Relaxed surfaces of Cu2Te14Be13 (P3m1)

Miller indices refer to the conventional cell with roughly a = 4.0 Å, c = 46.0 Å. A slab's termination, or an adsorbate's site, needn't be the most stable one. Unless it was free, the lattice is the bulk crystal's, which may come from another functional.

A (11-20) slab (78 Be, 12 Cu and 84 Te atoms), relaxed in r2SCAN+rVV10 with the first 58 atoms held:
174
Lattice="6.9699 0 0 0 46.0216 0 0 0 24.3202" pbc="T T F"
Te 0 0.007 11.154
Be 0 2.445 11.154
Te 2.323 3.225 11.154
Be 2.323 5.672 11.154
Te 4.647 6.47 11.154
Be 4.647 8.915 11.154
Te 0 9.713 11.154
Be 0 12.158 11.154
Te 2.323 12.956 11.154
Be 2.323 15.4 11.154
Te 4.647 16.198 11.154
Be 4.647 18.643 11.154
Te 0 19.44 11.154
Be 0 21.885 11.154
Te 2.323 22.683 11.154
Be 2.323 25.127 11.154
Te 4.647 25.925 11.154
Be 4.647 28.37 11.154
Te 0 29.168 11.154
Be 0 31.613 11.154
Te 2.323 32.411 11.154
Be 2.323 34.856 11.154
Te 4.647 35.654 11.154
Be 4.647 38.099 11.154
Te 0 38.897 11.154
Be 0 41.341 11.154
Te 2.323 42.136 11.154
Cu 2.323 44.623 11.154
Cu 4.647 45.128 11.154
Te 3.485 0.007 13.166
Be 3.485 2.445 13.166
Te 5.808 3.225 13.166
Be 5.808 5.672 13.166
Te 1.162 6.47 13.166
Be 1.162 8.915 13.166
Te 3.485 9.713 13.166
Be 3.485 12.158 13.166
Te 5.808 12.956 13.166
Be 5.808 15.4 13.166
Te 1.162 16.198 13.166
Be 1.162 18.643 13.166
Te 3.485 19.44 13.166
Be 3.485 21.885 13.166
Te 5.808 22.683 13.166
Be 5.808 25.127 13.166
Te 1.162 25.925 13.166
Be 1.162 28.37 13.166
Te 3.485 29.168 13.166
Be 3.485 31.613 13.166
Te 5.808 32.411 13.166
Be 5.808 34.856 13.166
Te 1.162 35.654 13.166
Be 1.162 38.099 13.166
Te 3.485 38.897 13.166
Be 3.485 41.341 13.166
Te 5.808 42.136 13.166
Cu 5.808 44.623 13.166
Cu 1.162 45.128 13.166
Te 0.379 0.009 6.293
Te 4.741 6.418 7.039
Te 0.073 9.665 7.031
Te 2.391 12.906 7.03
Te 4.712 16.147 7.029
Te 0.064 19.388 7.029
Te 2.386 22.629 7.029
Te 4.708 25.87 7.029
Te 0.059 29.109 7.029
Te 2.379 32.346 7.029
Te 4.692 35.583 7.032
Te 0.042 38.786 7.018
Te 2.332 42.16 6.998
Te 2.486 3.184 7.05
Cu 5.136 45.731 7.179
Cu 0.373 43.645 7.527
Be 0.436 2.086 7.554
Be 2.635 15.18 7.649
Be 4.957 18.421 7.649
Be 0.309 21.663 7.649
Be 2.631 24.904 7.649
Be 4.952 28.144 7.65
Be 0.344 41.053 7.602
Be 2.671 5.454 7.667
Be 4.973 8.693 7.658
Be 0.315 11.939 7.651
Be 0.303 31.383 7.65
Be 2.619 34.618 7.652
Be 4.931 37.854 7.652
Cu 1.027 45.681 8.779
Te 3.502 45.966 8.996
Be 3.528 2.397 9.137
Te 5.868 3.162 9.11
Be 5.813 5.64 9.104
Be 1.144 8.924 9.111
Be 3.465 12.17 9.111
Be 5.787 15.413 9.111
Be 1.14 18.655 9.111
Be 3.463 21.897 9.111
Be 5.786 25.138 9.111
Be 1.138 28.38 9.111
Be 3.46 31.621 9.111
Be 5.781 34.862 9.111
Be 1.134 38.101 9.105
Be 3.351 41.388 9.063
Te 5.752 42.119 9.14
Te 1.149 6.481 9.17
Te 3.465 9.728 9.171
Te 5.785 12.972 9.172
Te 1.138 16.214 9.172
Te 3.461 19.456 9.172
Te 5.783 22.698 9.172
Te 1.136 25.939 9.172
Te 3.458 29.18 9.173
Te 5.78 32.422 9.173
Te 1.132 35.661 9.176
Te 3.45 38.926 9.165
Cu 5.859 44.626 9.185
Te 6.95 9.728 15.149
Te 2.3 12.972 15.148
Te 4.623 16.214 15.148
Te 6.946 19.456 15.148
Te 2.298 22.698 15.148
Te 4.621 25.939 15.148
Te 6.943 29.18 15.148
Te 2.295 32.422 15.147
Te 4.617 35.661 15.144
Cu 2.374 44.626 15.135
Be 0.043 2.397 15.183
Te 2.383 3.162 15.211
Be 2.328 5.64 15.216
Te 4.634 6.481 15.15
Be 4.629 8.924 15.209
Be 6.95 12.17 15.21
Be 2.302 15.413 15.209
Be 4.625 18.655 15.21
Be 6.948 21.897 15.21
Be 2.301 25.138 15.21
Be 4.623 28.38 15.209
Be 6.945 31.621 15.21
Be 2.296 34.862 15.21
Be 4.619 38.101 15.215
Te 6.935 38.926 15.155
Te 2.267 42.119 15.18
Be 6.836 41.388 15.257
Te 0.017 45.966 15.324
Cu 4.512 45.681 15.542
Be 6.156 5.454 16.653
Be 1.488 8.693 16.662
Be 3.8 11.939 16.67
Be 6.12 15.18 16.671
Be 1.472 18.421 16.671
Be 3.794 21.663 16.671
Be 6.116 24.904 16.671
Be 1.468 28.144 16.671
Be 3.788 31.383 16.67
Be 6.104 34.618 16.668
Be 1.446 37.854 16.668
Be 3.829 41.053 16.718
Be 3.92 2.086 16.766
Cu 3.858 43.645 16.794
Cu 1.651 45.731 17.141
Te 5.971 3.184 17.27
Te 1.256 6.418 17.282
Te 3.558 9.665 17.289
Te 5.876 12.906 17.29
Te 1.227 16.147 17.291
Te 3.549 19.388 17.291
Te 5.871 22.629 17.291
Te 1.223 25.87 17.291
Te 3.544 29.109 17.291
Te 5.864 32.346 17.291
Te 1.207 35.583 17.288
Te 3.527 38.786 17.302
Te 5.817 42.16 17.322
Te 3.864 0.009 18.027

A (11-21) slab (78 Be, 12 Cu and 84 Te atoms), relaxed in r2SCAN+rVV10 with the first 64 atoms held:
174
Lattice="6.9699 0 0 3.485 46.0655 0 0 0 26.2121" pbc="T T F"
Te 6.97 38.684 10.9
Be 6.97 41.126 11.007
Te 9.293 41.92 11.042
Cu 9.293 44.405 11.15
Cu 4.647 44.909 11.172
Te 6.97 45.809 11.212
Be 3.485 2.179 11.318
Te 5.808 2.958 11.352
Be 5.808 5.403 11.459
Te 1.162 6.2 11.494
Be 1.162 8.643 11.601
Te 3.485 9.44 11.636
Be 3.485 11.883 11.742
Te 5.808 12.68 11.777
Be 5.808 15.122 11.884
Te 8.132 15.919 11.919
Be 8.132 18.361 12.026
Te 3.485 19.158 12.06
Be 3.485 21.601 12.167
Te 5.808 22.397 12.202
Be 5.808 24.84 12.309
Te 8.132 25.637 12.344
Be 8.132 28.079 12.45
Te 3.485 28.877 12.485
Be 3.485 31.32 12.592
Te 5.808 32.117 12.627
Be 5.808 34.56 12.734
Te 8.132 35.357 12.769
Be 8.132 37.799 12.875
Te 3.485 38.596 12.91
Be 3.485 41.038 13.017
Te 5.808 41.832 13.052
Cu 5.808 44.317 13.16
Cu 8.132 44.821 13.182
Te 3.485 45.721 13.222
Be 6.97 2.092 13.328
Te 2.323 2.87 13.362
Be 2.323 5.316 13.469
Te 4.647 6.112 13.504
Be 4.647 8.555 13.611
Te 6.97 9.352 13.646
Be 6.97 11.795 13.752
Te 2.323 12.592 13.787
Be 2.323 15.034 13.894
Te 4.647 15.831 13.929
Be 4.647 18.273 14.036
Te 6.97 19.07 14.071
Be 6.97 21.513 14.177
Te 2.323 22.31 14.212
Be 2.323 24.752 14.319
Te 4.647 25.549 14.354
Be 4.647 27.992 14.461
Te 6.97 28.789 14.495
Be 6.97 31.232 14.602
Te 9.293 32.029 14.637
Be 9.293 34.472 14.744
Te 4.647 35.269 14.779
Be 4.647 37.711 14.886
Te 6.97 38.509 14.92
Be 6.97 40.95 15.027
Te 9.293 41.745 15.062
Cu 9.293 44.229 15.17
Cu 4.647 44.733 15.193
Te 6.97 45.633 15.232
Te 6.967 45.98 6.761
Te 5.578 3.359 6.852
Te 1.23 6.318 7.381
Te 3.55 9.56 7.517
Be 3.6 2.147 7.554
Cu 5.63 1.039 7.654
Te 5.871 12.804 7.655
Te 1.224 16.044 7.796
Te 3.548 19.285 7.938
Be 6.111 5.376 7.962
Be 1.476 8.566 8.1
Te 5.871 22.525 8.079
Be 3.795 11.808 8.233
Te 8.194 25.764 8.221
Be 6.117 15.05 8.373
Te 3.547 29.002 8.362
Be 1.47 18.291 8.514
Te 5.87 32.239 8.502
Te 8.197 35.465 8.636
Cu 5.861 44.458 8.632
Be 3.794 21.531 8.656
Be 6.117 24.77 8.797
Te 3.565 38.692 8.76
Te 5.894 41.893 8.824
Be 8.44 28.009 8.939
Cu 8.085 45.268 9.005
Te 3.609 45.607 8.963
Be 3.792 31.247 9.08
Be 6.115 34.482 9.219
Be 6.967 2.027 9.321
Te 2.248 2.993 9.336
Be 8.454 37.708 9.333
Be 2.274 5.457 9.424
Be 3.797 40.936 9.448
Te 4.6 6.285 9.534
Be 4.618 8.735 9.566
Te 6.941 9.533 9.656
Be 6.945 11.979 9.702
Te 2.297 12.777 9.797
Be 2.3 15.22 9.843
Te 4.621 16.019 9.939
Be 4.624 18.461 9.985
Te 6.945 19.259 10.08
Be 6.948 21.701 10.126
Te 2.298 22.499 10.222
Be 2.301 24.94 10.268
Te 4.622 25.738 10.364
Be 4.624 28.18 10.41
Te 6.945 28.978 10.505
Be 6.947 31.419 10.553
Te 9.268 32.216 10.647
Be 9.271 34.656 10.696
Te 4.624 35.456 10.786
Be 4.633 37.895 10.837
Cu 6.589 43.334 10.826
Be 3.468 1.999 15.371
Te 5.816 2.736 15.373
Be 5.795 5.195 15.514
Te 1.139 6.024 15.486
Te 3.46 9.272 15.627
Be 1.139 8.464 15.652
Be 3.462 11.71 15.794
Te 5.783 12.516 15.768
Be 5.786 14.953 15.936
Te 8.106 15.757 15.91
Be 8.109 18.194 16.078
Te 3.46 18.998 16.052
Be 3.463 21.434 16.22
Te 5.783 22.237 16.193
Te 8.106 25.477 16.334
Be 5.786 24.674 16.361
Be 8.109 27.913 16.503
Te 3.46 28.716 16.475
Be 3.462 31.153 16.645
Te 5.782 31.955 16.616
Be 0.369 1.572 16.843
Be 5.787 34.392 16.788
Te 8.106 35.196 16.753
Be 8.118 37.633 16.94
Te 3.456 38.461 16.911
Be 2.639 4.912 16.957
Te 5.736 41.691 17.026
Be 4.959 8.161 17.096
Be 3.399 40.925 17.114
Cu 6.006 44.177 17.105
Be 7.279 11.41 17.242
Be 2.632 14.654 17.385
Te 2.414 2.614 17.481
Be 4.955 17.895 17.527
Cu 8.599 43.788 17.503
Te 3.644 45.386 17.531
Te 4.716 5.861 17.613
Be 7.279 21.136 17.669
Te 7.033 9.11 17.76
Be 2.632 24.375 17.81
Te 2.386 12.353 17.904
Te 4.709 15.595 18.046
Be 4.955 27.614 17.952
Be 7.277 30.853 18.092
Te 7.033 18.836 18.188
Be 2.628 34.09 18.229
Te 2.386 22.076 18.33
Be 4.949 37.328 18.367
Te 4.709 25.315 18.472
Be 7.241 40.544 18.469
Te 7.031 28.553 18.613
Te 9.353 31.791 18.753
Te 4.702 35.027 18.89
Te 7.025 38.253 19.032
Te 9.133 41.802 19.002

A (11-22) slab (78 Be, 12 Cu and 84 Te atoms), relaxed in r2SCAN+rVV10 with the first 78 atoms held:
174
Lattice="6.9699 0 0 0 46.1971 0 0 0 28.0741" pbc="T T F"
Be 5.808 24.506 11.445
Be 0 1.735 11.474
Te 2.323 2.512 11.542
Te 1.162 25.301 11.514
Be 1.162 27.737 11.727
Be 2.323 4.95 11.755
Te 4.647 5.744 11.824
Te 3.485 28.532 11.797
Be 4.647 8.18 12.037
Be 3.485 30.967 12.01
Te 0 8.975 12.107
Te 5.808 31.762 12.079
Be 0 11.411 12.32
Be 5.808 34.198 12.292
Te 2.323 12.205 12.389
Te 1.162 34.993 12.362
Be 2.323 14.641 12.602
Be 1.162 37.428 12.575
Te 3.485 38.224 12.644
Te 4.647 15.435 12.672
Be 4.647 17.871 12.885
Be 3.485 40.659 12.857
Te 5.808 41.45 12.927
Te 0 18.665 12.954
Cu 5.808 43.928 13.143
Be 0 21.101 13.167
Te 2.323 21.895 13.236
Cu 1.162 44.431 13.187
Te 3.485 45.328 13.266
Be 2.323 24.331 13.449
Be 3.485 1.56 13.478
Te 5.808 2.336 13.546
Te 4.647 25.126 13.519
Be 4.647 27.561 13.732
Be 5.808 4.775 13.759
Te 1.162 5.569 13.829
Te 0 28.356 13.801
Be 1.162 8.005 14.042
Be 0 30.792 14.014
Te 3.485 8.8 14.111
Te 2.323 31.587 14.084
Be 3.485 11.235 14.324
Be 2.323 34.023 14.297
Te 5.808 12.03 14.394
Te 4.647 34.818 14.366
Be 5.808 14.466 14.606
Be 4.647 37.253 14.579
Te 0 38.048 14.649
Te 1.162 15.26 14.676
Be 1.162 17.696 14.889
Be 0 40.483 14.862
Te 2.323 41.275 14.931
Te 3.485 18.49 14.958
Cu 2.323 43.752 15.148
Be 3.485 20.926 15.171
Te 5.808 21.72 15.241
Cu 4.647 44.255 15.192
Te 0 45.153 15.27
Be 0 1.385 15.482
Be 5.808 24.156 15.454
Te 1.162 24.95 15.523
Te 2.323 2.161 15.55
Be 1.162 27.386 15.736
Be 2.323 4.599 15.764
Te 4.647 5.394 15.833
Te 3.485 28.181 15.806
Be 4.647 7.83 16.046
Be 3.485 30.617 16.019
Te 0 8.624 16.115
Te 5.808 31.412 16.088
Be 0 11.06 16.328
Be 5.808 33.848 16.301
Te 2.323 11.855 16.398
Te 1.162 34.642 16.371
Be 2.323 14.29 16.611
Be 1.162 37.078 16.584
Te 4.647 15.085 16.68
Te 3.485 37.873 16.653
Te 6.907 46.112 6.569
Cu 2.263 45.378 6.667
Cu 4.556 45.496 6.729
Te 2.41 2.935 7.369
Te 4.736 6.091 7.709
Be 0.31 1.947 7.814
Te 0.082 9.302 7.994
Be 2.645 5.126 8.238
Te 2.398 12.523 8.277
Be 4.976 8.302 8.532
Te 4.717 15.747 8.559
Be 0.322 11.516 8.812
Te 0.068 18.973 8.84
Cu 1.069 45.053 8.832
Cu 5.769 45.242 8.868
Te 3.387 45.735 9.002
Be 2.64 14.738 9.094
Te 2.399 22.189 9.115
Be 3.427 2 9.389
Be 4.96 17.962 9.376
Te 4.746 25.408 9.409
Te 5.798 2.699 9.532
Be 5.79 5.159 9.718
Be 0.318 21.187 9.656
Te 0.098 28.64 9.692
Te 1.14 5.951 9.86
Be 2.663 24.404 9.92
Be 1.145 8.392 10.009
Te 2.421 31.872 9.973
Te 3.468 9.174 10.136
Be 4.989 27.628 10.206
Be 3.468 11.614 10.288
Te 4.744 35.104 10.255
Te 5.789 12.399 10.417
Be 0.341 30.86 10.488
Te 0.099 38.333 10.532
Be 5.79 14.839 10.57
Te 1.141 15.626 10.699
Be 2.663 34.09 10.77
Te 2.419 41.598 10.812
Be 1.141 18.066 10.852
Te 3.462 18.853 10.982
Cu 2.242 44.085 11.012
Be 3.465 21.292 11.135
Be 4.988 37.32 11.052
Cu 4.594 44.734 11.066
Te 0.021 45.462 11.133
Te 5.789 22.075 11.266
Be 0.344 40.554 11.313
Be 4.629 17.523 16.928
Te 6.948 18.33 16.935
Be 3.436 40.317 16.886
Te 5.795 41.106 16.9
Be 3.842 0.905 16.952
Cu 6.002 43.577 17.074
Be 6.147 4.209 17.241
Be 6.949 20.76 17.208
Te 2.3 21.562 17.216
Be 1.502 7.452 17.526
Be 2.304 23.992 17.49
Te 4.624 24.793 17.499
Cu 1.664 43.185 17.468
Te 3.639 44.809 17.532
Te 5.905 1.888 17.628
Be 3.827 10.687 17.809
Be 4.628 27.223 17.773
Te 6.947 28.023 17.781
Te 1.257 5.129 17.918
Be 6.149 13.918 18.091
Be 6.951 30.454 18.057
Te 2.3 31.254 18.063
Te 3.583 8.363 18.203
Be 2.303 33.686 18.343
Te 4.617 34.488 18.348
Be 1.479 17.165 18.357
Te 5.908 11.594 18.488
Be 3.798 20.401 18.642
Be 4.61 36.923 18.63
Te 6.915 37.717 18.611
Te 1.255 14.839 18.764
Te 2.165 41.064 18.834
Be 6.121 23.631 18.925
Be 6.88 40.149 18.912
Te 3.553 18.078 19.061
Be 1.475 26.863 19.207
Te 5.875 21.308 19.343
Be 3.799 30.096 19.489
Te 1.228 24.539 19.625
Be 6.122 33.332 19.771
Te 3.552 27.77 19.907
Be 1.448 36.578 20.033
Te 5.875 31.004 20.188
Be 3.768 39.901 20.232
Te 1.226 34.246 20.467
Te 3.491 37.561 20.7
Te 5.734 40.934 20.838
